Relaxed surfaces of CdBa2O3 (Immm)

Miller indices refer to the conventional cell with roughly a = 3.8 Å, b = 4.3 Å, c = 13.7 Å. A slab's termination, or an adsorbate's site, needn't be the most stable one. Unless it was free, the lattice is the bulk crystal's, which may come from another functional.

A (110) slab (20 Ba, 10 Cd and 30 O atoms), relaxed in r2SCAN+rVV10 with the first 14 atoms held:
60
Lattice="7.4857 0 0 -3.1187 10.5682 0 0 0 29.8845" pbc="T T F"
O 1.172 2.837 13.534
O 3.356 8.121 13.534
O 2.585 0.443 14.942
Cd 0.534 1.291 14.942
O 5.968 2.139 14.942
Ba 3.555 3.136 14.942
Ba -0.304 4.731 14.942
O 4.768 5.728 14.942
Cd 2.717 6.575 14.942
O 0.665 7.423 14.942
Ba -1.747 8.42 14.942
Ba 1.879 10.015 14.942
O 2.078 5.029 16.351
O 4.262 10.313 16.351
O 3.773 9.23 8.425
Cd 3.069 7.405 9.219
O 2.817 1.536 9.309
Cd 0.852 2.138 9.318
O 6.512 3.089 9.333
Ba -0.04 5.643 9.281
Ba 5.251 0.126 9.357
Ba 4.043 3.877 9.369
Ba -1.473 9.218 9.374
O 0.945 8.208 9.539
O 5.15 6.507 9.562
O 2.362 5.58 10.298
O 0.259 0.683 10.863
Cd 1.793 4.334 12.023
O 3.882 3.551 12.071
O -0.216 5.26 12.089
Ba 4.832 6.209 12.13
Ba 0.949 7.794 12.118
Cd 3.974 9.644 12.128
O 1.898 10.502 12.115
Ba 2.611 0.916 12.153
Ba 6.29 2.493 12.164
O -1.43 8.803 12.16
Ba 2.263 0.089 17.72
Ba 5.941 1.666 17.732
O -0.622 4.347 17.724
O 3.536 2.648 17.769
Cd 1.46 3.506 17.757
Ba 4.485 5.356 17.766
Ba 0.602 6.941 17.754
O -1.836 7.89 17.796
O 1.552 9.599 17.813
Cd 3.641 8.817 17.861
O 0.808 1.899 19.021
O 3.072 7.57 19.586
O 4.489 4.942 20.345
O 0.284 6.644 20.322
Ba 3.302 2.456 20.527
Ba -0.579 3.932 20.511
Ba 1.391 9.273 20.516
Cd 0.215 0.444 20.566
O 5.736 1.047 20.575
Ba -2.012 7.508 20.603
O -1.078 10.062 20.552
Cd 2.365 5.746 20.666
O 1.661 3.92 21.46

A (121) slab (12 Ba, 6 Cd and 18 O atoms), relaxed in r2SCAN+rVV10 with the first 14 atoms held:
36
Lattice="7.4857 0 0 3.0891 7.9889 0 0 0 26.4167" pbc="T T F"
Ba 6.276 4.362 11.064
Ba 2.649 2.87 11.626
O 5.062 1.937 11.978
Cd 7.113 1.144 12.277
O 8.658 5.138 12.277
O 1.679 0.35 12.576
Ba 7.181 7.406 12.927
Ba 3.555 5.914 13.49
O 5.968 4.981 13.841
O 6.475 0.193 14.14
Cd 8.019 4.188 14.14
O 2.585 3.395 14.439
Ba 4.998 2.462 14.79
Ba 1.371 0.969 15.353
Ba 3.926 4.699 8.099
O 6.198 3.62 8.357
Cd 8.181 3.092 8.506
O 2.694 2.601 8.691
O 10.155 7.135 8.701
Ba 5.396 1.102 9.195
Ba 4.797 7.879 9.855
O 7.208 7.013 10.302
O 7.735 2.043 10.424
Cd 9.242 6.081 10.353
O 3.877 5.168 10.625
O 3.77 0.164 15.792
O 7.398 3.288 15.993
O 3.528 6.308 16.114
Cd 8.98 7.239 16.064
Ba 5.939 5.442 16.562
Ba 2.251 4.23 17.221
O 4.953 2.73 17.725
O 8.066 6.185 17.716
Cd 6.952 2.24 17.911
O 1.449 1.711 18.06
Ba 3.721 0.632 18.318

A (101) slab (8 Ba, 4 Cd and 12 O atoms), relaxed in r2SCAN+rVV10:
24
Lattice="4.3738 0 0 -2.1869 7.1591 0 0 0 28.9596" pbc="T T F"
Ba 2.187 1.613 8.009
O 2.187 3.912 8.879
Cd 2.187 6.112 8.999
O 0 1.278 9.231
O 0 6.359 9.26
Ba 0 3.794 10.308
Ba 2.187 0.591 11.502
O 2.187 3.075 12.301
O 0 5.279 12.731
Cd 2.187 5.253 12.697
O 0 0.296 13.071
Ba 0 2.786 13.921
Ba 0 6.797 15.038
O 2.187 2.129 15.889
O 0 4.304 16.229
Cd 2.187 4.33 16.263
O 2.187 6.509 16.658
Ba 0 1.833 17.458
Ba 0 5.789 18.652
O 2.187 1.146 19.728
O 0 3.224 19.699
Cd 2.187 3.472 19.961
O 2.187 5.672 20.08
Ba 0 0.811 20.951

A (001) slab (4 Ba, 2 Cd and 6 O atoms), relaxed in r2SCAN+rVV10 with the first 4 atoms held:
12
Lattice="3.6822 0 0 0 4.3738 0 0 0 27.1577" pbc="T T F"
Ba 1.841 2.187 12.208
O 0 0 12.339
O 1.841 2.187 14.818
Ba 0 0 14.95
O 0 0 7.952
Ba 1.841 2.187 8.028
Cd 0 0 10.125
O 0 2.187 10.087
Cd 1.841 2.187 17.033
O 1.841 0 17.071
Ba 0 0 19.13
O 1.841 2.187 19.206

A (110) slab (28 Ba, 14 Cd and 42 O atoms), relaxed in r2SCAN+rVV10 with the first 34 atoms held:
84
Lattice="7.4857 0 0 -3.1187 10.5682 0 0 0 35.5183" pbc="T T F"
O 2.585 0.443 14.942
Cd 0.534 1.291 14.942
O 5.968 2.139 14.942
Ba 3.555 3.136 14.942
Ba -0.304 4.731 14.942
O 4.768 5.728 14.942
Cd 2.717 6.575 14.942
O 0.665 7.423 14.942
Ba -1.747 8.42 14.942
Ba 1.879 10.015 14.942
O 2.078 5.029 16.351
O 4.262 10.313 16.351
Ba 2.277 0.043 17.759
Ba 5.903 1.638 17.759
O 3.491 2.635 17.759
Cd 1.439 3.483 17.759
O -0.612 4.331 17.759
Ba 4.461 5.328 17.759
Ba 0.601 6.922 17.759
O -1.812 7.919 17.759
Cd 3.623 8.767 17.759
O 1.571 9.615 17.759
O 0.8 1.937 19.168
O 2.984 7.221 19.168
Cd 0.161 0.39 20.576
O 5.596 1.238 20.576
Ba 3.183 2.235 20.576
Ba -0.677 3.83 20.576
O 4.396 4.827 20.576
Cd 2.345 5.675 20.576
O 0.293 6.522 20.576
Ba -2.119 7.519 20.576
Ba 1.507 9.114 20.576
O -0.906 10.111 20.576
O 3.78 9.248 8.435
Cd 3.074 7.417 9.221
O 2.815 1.54 9.304
Cd 0.85 2.14 9.32
O 6.51 3.091 9.334
Ba -0.037 5.649 9.286
Ba 5.247 0.137 9.357
Ba 4.043 3.884 9.372
Ba -1.465 9.229 9.377
O 0.948 8.207 9.528
O 5.151 6.507 9.551
O 2.369 5.601 10.321
O 0.272 0.7 10.884
Cd 1.796 4.34 12.024
O 3.887 3.542 12.061
O -0.224 5.258 12.088
Ba 4.829 6.214 12.125
Ba 0.95 7.796 12.115
O -1.435 8.799 12.148
Cd 3.972 9.643 12.123
O 1.898 10.497 12.096
Ba 2.617 0.925 12.158
Ba 6.295 2.501 12.168
O 3.346 8.116 13.53
O 1.193 2.871 13.551
O 1.685 4.095 21.967
O 3.899 9.418 21.988
Ba 5.535 0.752 23.394
O 3.102 1.708 23.43
Ba 4.069 4.465 23.351
Ba 0.261 6.041 23.36
O 5.348 7.037 23.423
Cd 3.273 7.891 23.395
O 1.194 8.735 23.37
Ba -1.19 9.738 23.403
Cd 1.082 2.626 23.494
O -1.009 3.423 23.458
O 2.606 6.265 24.634
O 0.509 1.365 25.197
O 5.213 0.459 25.968
O -1.189 9.327 25.991
Ba 6.321 3.081 26.147
Ba 1.224 8.305 26.141
Ba 2.916 1.317 26.232
O 3.854 3.875 26.184
Cd 2.028 4.826 26.199
O 0.063 5.425 26.214
Ba 5.117 6.829 26.161
Cd 4.171 10.117 26.298
O 3.465 8.286 27.083
